Relaxed structures: amorphous Ge19Te47Se34

A learned potential made each cell by melting and quenching, and DFT then relaxed it at 0 K.

A cell of the glass, with its volume free (19 Ge, 34 Se and 47 Te atoms), relaxed in r2SCAN+rVV10:
100
Lattice="14.9492 0 0 0 14.9492 0 0 0 14.9492" pbc="T T T"
Te 3.258 11.662 0.035
Te 10.639 9.434 0.066
Te 1.034 1.466 0.163
Se 12.359 14.862 0.316
Te 4.209 14.176 0.484
Te 9.166 5.802 1.019
Te 6.646 4.796 1.274
Te 1.65 8.489 1.3
Se 9.013 13.044 1.271
Te 14.44 14.389 1.824
Se 1.487 5.19 1.865
Te 4.276 7.837 1.906
Ge 10.953 14.124 2.089
Se 13.002 3.243 2.21
Ge 1.769 2.879 2.305
Te 12.855 7.299 2.315
Te 1.753 11.025 2.375
Se 4.046 2.402 2.749
Ge 14.25 5.195 2.837
Te 6.054 11.121 2.894
Ge 5.194 13.578 2.88
Te 10.015 9.491 3.225
Ge 8.575 11.684 3.188
Te 12.71 12.408 3.16
Se 6.61 0.479 3.538
Se 10.455 1.013 3.503
Te 2.947 13.619 4.287
Se 7.519 3.678 4.361
Te 0.704 2.167 4.582
Te 6.786 7.853 4.602
Ge 3.213 1.282 4.739
Ge 8.661 14.938 4.71
Se 0.077 9.806 4.998
Se 9.076 12.707 5.297
Te 14.647 5.295 5.398
Te 13.004 7.584 5.369
Te 10.449 6.198 5.499
Se 3.756 9.13 5.474
Te 13.259 13.543 5.613
Te 11.505 3.621 5.689
Ge 6.624 5.471 5.665
Se 4.253 5.179 5.829
Te 8.919 9.054 5.882
Ge 9.016 3.197 6.179
Ge 1.711 9.449 6.627
Se 4.526 1.925 6.682
Te 12.956 10.999 6.766
Se 8.609 0.961 6.892
Ge 3.856 7.252 6.945
Te 5.422 14.559 7.143
Se 5.699 11.182 7.548
Se 13.933 2.105 7.88
Te 8.009 4.993 7.937
Se 1.698 7.441 7.941
Te 0.499 0.04 8.044
Se 1.598 11.402 8.015
Se 5.542 7.6 8.615
Te 10.77 11.24 8.66
Te 11.685 8.679 8.783
Ge 3.78 11.769 8.85
Se 10.97 14.557 8.979
Te 6.334 3.222 9.132
Se 3.789 14.145 9.073
Ge 12.224 1.56 9.47
Se 10.703 3.276 9.826
Ge 6.599 11.221 9.775
Se 7.703 13.314 9.857
Se 14.281 9.629 10.328
Te 4.675 5.986 10.377
Te 8.325 9.406 10.398
Te 12.476 12.938 10.395
Ge 0.895 0.742 10.547
Se 2.213 2.74 10.52
Te 12.387 5.315 10.623
Se 4.544 11.017 10.995
Se 5.771 0.845 11.411
Te 10.138 6.511 11.627
Te 13.473 0.803 11.66
Te 0.997 6.135 11.789
Te 3.11 7.897 11.902
Ge 3.577 1.481 12.025
Te 13.739 7.784 12.049
Te 1.067 10.575 12.074
Se 2.198 14.458 12.138
Se 7.662 4.132 12.313
Te 8.411 12.698 12.282
Te 7.066 8.223 12.654
Te 11.617 11.459 12.993
Te 9.322 0.211 13.12
Ge 6.413 2.323 13.214
Ge 9.58 4.8 13.59
Se 11.125 2.967 13.665
Te 14.195 12.032 13.709
Se 0.039 3.415 13.823
Se 4.149 2.87 13.88
Te 5.034 6.401 14.602
Se 12.589 6.275 14.716
Te 7.94 9.866 14.677
Se 7.633 1.078 14.826
Ge 12.9 3.956 14.904

A cell of the glass, with its volume free (19 Ge, 34 Se and 47 Te atoms), relaxed in r2SCAN+rVV10:
100
Lattice="14.8703 0 0 0 14.8703 0 0 0 14.8703" pbc="T T T"
Te 8.959 0.183 0.167
Te 2.76 3.585 0.193
Te 13.394 12.061 0.385
Te 14.065 1.556 0.526
Te 5.192 9.085 0.65
Te 7.438 5.646 0.881
Se 6.368 12.066 1.017
Te 2.226 12.847 0.979
Te 12.452 6.678 1.211
Ge 1.099 5.287 1.293
Te 6.518 14.678 1.291
Te 4.536 6.608 1.64
Se 1.979 7.46 1.563
Te 10.089 11.166 1.654
Ge 11.931 1.769 2.122
Te 10.621 14.051 2.123
Te 10.918 4.529 2.344
Te 13.693 10.063 2.743
Ge 0.208 2.149 2.833
Te 3.808 11.818 2.976
Se 8.156 10.633 3.248
Te 2.203 0.421 3.252
Se 6.178 2.241 3.414
Se 0.6 4.451 3.451
Te 7.527 6.62 3.619
Te 10.408 6.931 4.026
Se 13.189 1.59 4.204
Te 11.921 11.644 4.313
Te 13.653 7.758 4.475
Se 9.621 2.72 4.648
Te 5.309 4.392 4.603
Te 2.097 10.494 4.821
Te 8.13 13.755 4.85
Te 0.306 14.041 4.934
Ge 7.608 1.448 5.17
Te 9.486 9.64 5.244
Te 4.807 9.299 5.685
Te 3.486 6.875 5.853
Te 3.071 3.23 5.951
Te 7.406 8.035 6.36
Te 6.145 12.567 6.357
Te 2.022 12.736 6.65
Te 4.481 1.018 6.822
Ge 10.59 3.218 6.76
Se 12.52 4.612 6.754
Te 14.275 9.117 6.822
Te 13.079 12.278 6.821
Se 6.795 1.988 7.333
Se 0.095 2.265 7.426
Se 11.084 1.069 7.685
Se 0.11 6.817 7.897
Se 10.867 8.151 7.852
Te 10.411 11.891 7.923
Se 9.172 4.621 8.057
Ge 1.245 0.243 8.294
Ge 11.196 5.85 8.33
Ge 3.657 6.753 8.486
Te 7.134 11.236 8.59
Ge 13.158 1.552 8.734
Se 5.965 6.452 8.946
Se 2.484 4.832 9.323
Se 2.986 8.851 9.423
Se 13.981 14.323 9.555
Se 3.831 12.974 9.708
Ge 0.776 8.053 9.819
Ge 11.828 8.473 10.019
Se 2.169 1.426 10.234
Te 13.969 10.035 10.176
Te 10.481 13.346 10.184
Se 5.499 2.971 10.267
Se 12.062 6.158 10.544
Ge 6.029 12.654 10.522
Se 13.08 3.065 10.577
Se 9.372 2.132 10.713
Ge 5.911 5.216 10.988
Se 7.373 14.568 10.99
Se 10.098 9.444 11.362
Ge 2.891 14.371 11.402
Ge 2.38 5.402 11.641
Te 8.274 5.964 11.736
Ge 14.697 0.54 11.831
Ge 11.415 1.997 11.943
Se 0.672 7.033 11.95
Ge 5.97 1.385 12.002
Te 5.806 10.681 12.202
Te 11.258 11.597 12.253
Se 1.045 13.29 12.401
Ge 8.807 3.573 12.512
Se 4.423 6.154 12.581
Se 1.541 3.478 12.86
Te 12.224 14.659 13.087
Se 4.259 0.226 13.197
Se 6.945 2.694 13.747
Se 10.869 3.541 13.692
Te 11.124 7.878 13.924
Te 7.883 11.454 13.881
Te 2.378 10.549 14.122
Te 14.551 9.781 14.314
Se 14.129 5.39 14.614
Te 7.835 8.253 14.803

A cell of the glass, with its volume free (19 Ge, 34 Se and 47 Te atoms), relaxed in r2SCAN+rVV10:
100
Lattice="14.9958 0 0 0 14.9958 0 0 0 14.9958" pbc="T T T"
Ge 0.181 0.596 0.192
Se 9.336 2.616 0.238
Ge 7.691 8.439 0.318
Se 9.788 9.643 0.274
Te 12.512 12.855 0.293
Ge 9.623 4.969 0.415
Te 6.887 13.668 0.435
Te 13.606 2.648 0.68
Te 0.916 7.098 0.7
Te 4.135 13.737 0.939
Se 11.699 5.749 1.355
Te 7.623 6.147 1.537
Te 3.144 10.357 1.462
Te 0.422 10.69 1.758
Te 3.299 7.531 1.934
Se 6.355 9.681 1.886
Se 3.164 4.248 2.14
Te 5.369 2.164 2.338
Te 0.399 14.161 2.366
Ge 9.114 1.883 2.512
Se 7.296 0.393 2.83
Se 11.026 0.517 2.824
Te 9.344 12.084 3.092
Ge 14.399 2.981 3.165
Se 12.033 9.153 3.461
Te 1.342 1.346 3.736
Se 0.16 5.227 3.736
Te 4.206 13.964 3.695
Te 12.442 11.637 3.821
Te 7.995 9.556 3.855
Se 8.782 3.703 4.019
Ge 6.424 3.346 4.412
Te 0.257 11.286 4.464
Se 12.46 2.998 4.576
Se 5.206 5.356 4.641
Te 3.874 11.35 4.627
Ge 6.711 7.277 4.971
Se 11.214 6.185 5.216
Ge 13.326 5.093 5.283
Te 11.048 0.058 5.376
Te 8.922 13.256 5.546
Ge 11.597 8.491 5.674
Se 6.179 1.58 6.122
Se 5.221 8.803 6.165
Se 2.501 3.713 6.285
Se 8.105 6.085 6.57
Se 9.7 9.65 6.657
Se 1.766 7.592 6.794
Te 3.623 12.81 7.019
Se 13.407 9.075 7.067
Te 14.792 12.898 7.449
Ge 1.285 5.398 7.452
Se 13.942 5.058 7.556
Te 14.761 0.735 7.838
Se 9.318 3.336 7.788
Te 6.171 13.373 7.936
Ge 8.9 7.796 7.956
Ge 7.081 2.525 8.11
Te 4.097 7.545 8.061
Ge 3.579 3.493 8.398
Se 5.767 4.477 8.493
Te 10.683 14.695 8.65
Te 3.583 0.966 9.104
Ge 12.392 8.607 9.197
Se 10.697 6.913 9.273
Te 6.8 8.449 9.408
Ge 10.304 2.13 9.545
Se 2.139 4.952 9.652
Se 12.369 3.133 10.044
Se 14.427 7.618 9.965
Te 0.035 11.893 9.985
Te 2.351 10.251 10.097
Te 0.973 1.068 10.216
Ge 7.066 1.319 10.389
Te 11.925 10.824 10.604
Te 6.11 12.416 10.653
Te 12.334 14.007 10.767
Te 9.204 10.3 11.155
Se 7.859 14.179 11.207
Te 6.706 6.394 11.448
Se 8.966 2.253 11.5
Te 5.025 2.24 11.703
Te 12.953 1.539 11.956
Te 3.883 13.683 11.976
Ge 14.307 7.434 12.294
Te 2.89 11.181 12.633
Se 13.925 5.185 13.025
Te 1.693 8.036 13.129
Te 6.238 8.572 13.139
Te 3.85 5.404 13.227
Se 9.965 5.647 13.156
Se 12.572 8.514 13.501
Ge 9.079 11.23 13.593
Se 14.196 13.972 13.64
Te 6.172 3.991 13.693
Se 6.694 11.653 13.703
Te 2.315 1.396 13.893
Ge 12.061 6.259 14.063
Te 10.101 13.583 14.167
Te 1.929 4.126 14.964

A cell of the glass, with its volume free (19 Ge, 34 Se and 47 Te atoms), relaxed in r2SCAN+rVV10:
100
Lattice="14.9901 0 0 0 14.9901 0 0 0 14.9901" pbc="T T T"
Ge 10.53 3.25 0.022
Ge 1.387 5.885 0.038
Ge 0.71 2.395 0.101
Se 7.256 7.68 0.068
Se 3.693 5.378 0.337
Se 14.627 10.273 0.303
Se 11.463 12.652 0.75
Ge 8.304 5.849 1.122
Se 14.98 4.304 1.241
Se 2.555 1.45 1.251
Te 4.503 9.802 1.282
Te 0.992 7.877 1.718
Ge 10.345 8.949 1.786
Ge 6.741 8.806 2.106
Se 8.569 14.223 2.234
Se 10.274 6.608 2.261
Se 10.766 3.331 2.42
Se 8.55 10.328 2.543
Te 6.614 4.882 2.808
Ge 12.19 11.892 2.936
Se 3.435 13.22 2.913
Te 11.711 1.059 2.955
Se 12.306 9.512 3.031
Te 14.732 12.65 3.017
Te 2.526 6.186 3.369
Ge 3.693 10.94 3.467
Se 14.144 1.714 3.557
Te 5.253 1.334 3.664
Te 7.947 1.057 3.969
Te 6.662 7.225 4.211
Te 1.405 10.113 4.526
Te 14.431 5.841 4.608
Te 10.669 12.856 4.85
Ge 4.516 14.097 4.859
Te 14.545 14.596 4.94
Te 2.587 2.895 4.989
Se 6.499 12.852 5.231
Te 11.733 5.51 5.384
Te 3.123 8.081 5.356
Te 5.316 10.534 5.474
Te 0.254 3.644 6.217
Te 8.264 3.755 6.172
Se 10.946 10.995 6.521
Te 4.324 4.881 6.616
Se 2.852 13.671 6.562
Te 14.135 8.811 6.712
Te 10.358 2.053 6.965
Te 9.003 7.969 7.325
Se 5.651 1.014 7.599
Te 13.361 11.265 7.738
Te 12.008 4.292 7.815
Se 12.083 14.448 8.213
Te 5.404 6.929 8.338
Ge 3.637 0.014 8.351
Te 14.435 0.491 8.439
Ge 4.544 2.973 8.402
Te 8.191 5.503 8.356
Te 1.405 5.626 8.386
Te 13.887 6.865 8.74
Te 2.809 8.166 8.719
Se 11.036 8.413 8.716
Se 1.249 11.42 8.865
Te 7.896 11.83 8.913
Se 2.417 2.013 8.968
Te 8.624 1.161 9.385
Te 5.441 10.71 9.522
Ge 10.937 0.324 10.17
Se 5.905 3.413 10.288
Se 3.883 13.876 10.421
Ge 1.65 12.959 10.5
Se 12.415 2.228 10.637
Ge 2.941 9.58 11.127
Te 10.318 8.987 11.169
Ge 8.222 12.982 11.233
Te 14.942 14.78 11.262
Te 11.056 4.238 11.447
Te 4.861 5.49 11.389
Te 8.083 7.459 11.416
Se 7.251 0.12 11.475
Se 10.595 13.304 11.493
Ge 6.398 9.507 11.653
Se 0.776 8.604 11.783
Se 13.078 11.362 12.26
Te 0.833 5.627 12.479
Te 1.726 2.94 12.653
Se 4.489 8.527 12.723
Se 2.213 11.815 12.671
Ge 0.183 10.521 12.985
Te 7.428 11.395 13.159
Ge 4.087 4.001 13.422
Te 12.401 4.593 13.799
Te 10.515 0.895 13.936
Se 5.48 2.198 14.028
Te 3.465 0.456 14.073
Te 0.616 13.94 14.118
Se 8.463 4.274 14.372
Se 10.95 9.002 14.458
Ge 12.413 10.862 14.512
Se 13.964 0.867 14.752
Te 8.097 14.973 14.806

A cell of the glass, with its volume free (19 Ge, 34 Se and 47 Te atoms), relaxed in r2SCAN+rVV10:
100
Lattice="14.8036 0 0 0 14.8036 0 0 0 14.8036" pbc="T T T"
Se 3.654 0.601 0.104
Se 2.874 7.523 0.193
Ge 8.687 0.411 0.343
Se 5.483 4.533 0.35
Ge 3.182 5.177 0.307
Te 4.355 11.949 0.639
Te 13.676 4.72 0.804
Te 13.714 7.552 0.812
Te 6.964 11.046 0.872
Te 11.222 0.4 1.01
Te 14.636 11.149 1.014
Te 5.971 7.31 1.573
Te 14.263 1.211 1.887
Se 1.894 3.956 1.929
Te 10.854 3.081 2.115
Se 7.443 14.2 2.164
Te 10.828 11.338 2.337
Te 2.621 9.538 2.405
Ge 3.615 0.718 2.488
Te 9.627 8.486 2.646
Se 8.031 6.389 2.887
Ge 13.243 11.216 3.245
Te 4.581 13.103 3.31
Te 8.402 3.234 3.427
Se 5.041 2.357 3.542
Ge 3.33 4.066 3.794
Te 1.469 0.644 3.949
Te 1.698 7.412 3.99
Te 13.48 4.977 4.128
Se 4.073 6.328 4.089
Te 8.147 0.552 4.365
Se 13.515 9.116 4.388
Te 2.362 11.604 4.441
Te 8.473 10.157 4.629
Te 12.607 2.344 4.736
Te 10.792 14.186 4.661
Se 13.634 13.039 4.84
Te 6.17 8.666 5.154
Se 2.202 3.655 5.839
Te 3.841 0.199 5.931
Te 0.34 9.742 6.271
Se 6.078 4.599 6.372
Te 4.73 10.572 6.629
Te 14.316 5.654 6.652
Se 11.244 10.789 6.823
Ge 13.449 11.694 6.882
Te 14.213 1.702 6.96
Ge 3.846 4.81 7.133
Se 12.285 7.088 7.137
Se 7.885 12.447 7.145
Se 10.905 14.729 7.142
Se 8.934 7.429 7.217
Se 9.971 3.641 7.395
Te 2.588 13.063 7.452
Ge 6.56 6.905 7.634
Se 3.21 7.079 7.557
Te 6.527 1.626 7.795
Ge 10.12 12.601 7.9
Ge 10.468 5.895 8.088
Se 14.025 13.094 8.726
Se 5.962 10.056 8.893
Te 6.72 13.89 8.91
Te 12.645 2.744 9.032
Ge 8.327 3.082 9.086
Se 2.091 9.975 9.237
Se 3.365 3.924 9.314
Ge 2.776 6.192 9.726
Te 3.159 14.639 9.709
Se 13.101 9.551 9.817
Te 6.939 5.146 10.037
Te 0.24 6.37 10.253
Se 11.01 5.709 10.443
Ge 4.175 9.62 10.388
Ge 12.858 11.86 10.415
Te 10.341 12.549 10.489
Te 14.775 2.088 10.706
Ge 0.433 8.957 10.655
Se 9.377 1.821 10.829
Se 8.716 8.783 11.056
Ge 8.89 6.418 11.205
Te 4.269 7.29 11.555
Se 5.398 1.957 11.733
Te 2.4 12.961 11.701
Te 4.697 11.497 12.177
Se 13.807 12.853 12.335
Ge 7.623 1.442 12.429
Te 12.989 1.501 12.776
Te 10.547 9.394 12.804
Se 0.841 9.557 12.882
Se 2.54 4.046 13.091
Se 7.918 13.998 13.249
Te 12.078 4.193 13.339
Se 8.512 5.871 13.471
Ge 0.742 7.187 13.605
Ge 4.45 2.741 13.823
Te 0.611 0.835 14.158
Te 6.989 8.701 14.238
Te 10.732 6.98 14.349
Se 8.077 2.604 14.457
Te 12.271 12.063 14.47

A cell of the glass, with its volume free (19 Ge, 34 Se and 47 Te atoms), relaxed in r2SCAN+rVV10:
100
Lattice="14.9926 0 0 0 14.9926 0 0 0 14.9926" pbc="T T T"
Te 2.025 6.802 0.508
Se 4.485 9.869 0.492
Te 7.312 4.206 0.737
Te 13.833 4.309 1.045
Ge 6.636 10.613 1.237
Se 9.674 14.908 1.367
Ge 12.827 10.925 1.454
Se 10.467 10.867 1.588
Te 1.215 9.387 1.655
Se 6.633 12.896 1.828
Te 11.158 1.914 1.895
Te 5.399 2.664 1.959
Te 4.325 6.844 2.102
Te 10.361 8.32 2.078
Te 13.541 8.553 2.328
Ge 9.167 3.542 2.467
Se 13.624 12.836 2.547
Te 1.895 1.053 2.684
Te 2.706 13.412 2.934
Se 10.689 5.347 3.004
Se 7.503 9.658 3.223
Te 14.784 4.178 3.544
Te 4.077 4.579 3.619
Ge 0.595 11.78 3.645
Ge 7.376 11.98 3.921
Se 4.009 10.586 4.175
Se 9.404 13.093 4.413
Te 7.967 2.305 4.45
Te 6.62 6.212 4.787
Te 13.606 1.875 4.903
Te 4.661 14.553 5.038
Te 1.257 1.223 5.409
Ge 10.479 5.404 5.405
Te 0.817 8.569 5.395
Ge 5.406 12.106 5.401
Se 12.712 6.089 5.949
Se 0.232 12.63 6.005
Te 10.168 2.887 6.078
Te 8.892 7.318 6.126
Ge 3.152 9.444 6.136
Se 12.134 10.04 6.385
Te 12.618 13.994 6.394
Ge 14.474 10.437 6.647
Ge 8.745 13.589 6.634
Se 4.85 3.015 6.944
Te 1.103 4.589 7.042
Te 4.644 7.392 6.983
Te 6.7 0.146 7.072
Te 6.81 4.617 7.41
Se 8.631 11.24 7.388
Se 10.402 14.918 7.605
Se 2.955 11.217 7.702
Te 5.522 11.321 7.866
Ge 12.885 5.946 8.332
Se 0.228 6.431 8.614
Te 3.073 3.506 8.722
Te 0.432 1.318 8.8
Ge 12.289 9.799 8.757
Te 12.31 3.497 9.04
Se 14.63 10.144 9.009
Te 13.5 14.395 9.052
Te 2.732 14.678 9.051
Se 3.349 7.734 9.311
Se 7.25 8.199 9.35
Te 7.824 2.805 9.522
Te 11.389 7.559 9.743
Ge 9.101 11.408 9.714
Se 11.444 11.635 10.07
Se 7.817 13.37 10.157
Se 1.944 12.726 10.472
Ge 5.185 8.432 10.58
Se 8.595 9.352 10.891
Te 5.798 2.708 11.321
Te 4.985 14.951 11.446
Te 13.598 3.729 11.468
Se 4.982 10.611 11.578
Te 2.028 5.482 11.664
Te 9.723 4.778 11.912
Te 13.832 14.129 12.189
Te 0.048 7.227 12.401
Se 1.473 9.399 12.401
Ge 8.342 13.932 12.394
Se 9.498 1.022 12.474
Ge 1.364 13.754 12.562
Se 5.436 7.205 12.65
Te 2.763 0.907 13.078
Se 11.557 3.498 13.099
Ge 5.686 9.404 13.482
Se 9.922 12.565 13.512
Se 6.257 14.09 13.565
Te 9.05 6.836 13.658
Te 2.849 4.31 14.061
Se 13.296 10.859 14.092
Ge 10.607 14.765 14.181
Te 0.43 2.739 14.291
Se 7.855 9.982 14.289
Ge 0.627 10.512 14.306
Se 1.915 12.507 14.489
Te 13.127 0.425 14.577
Te 11.554 7.36 14.776
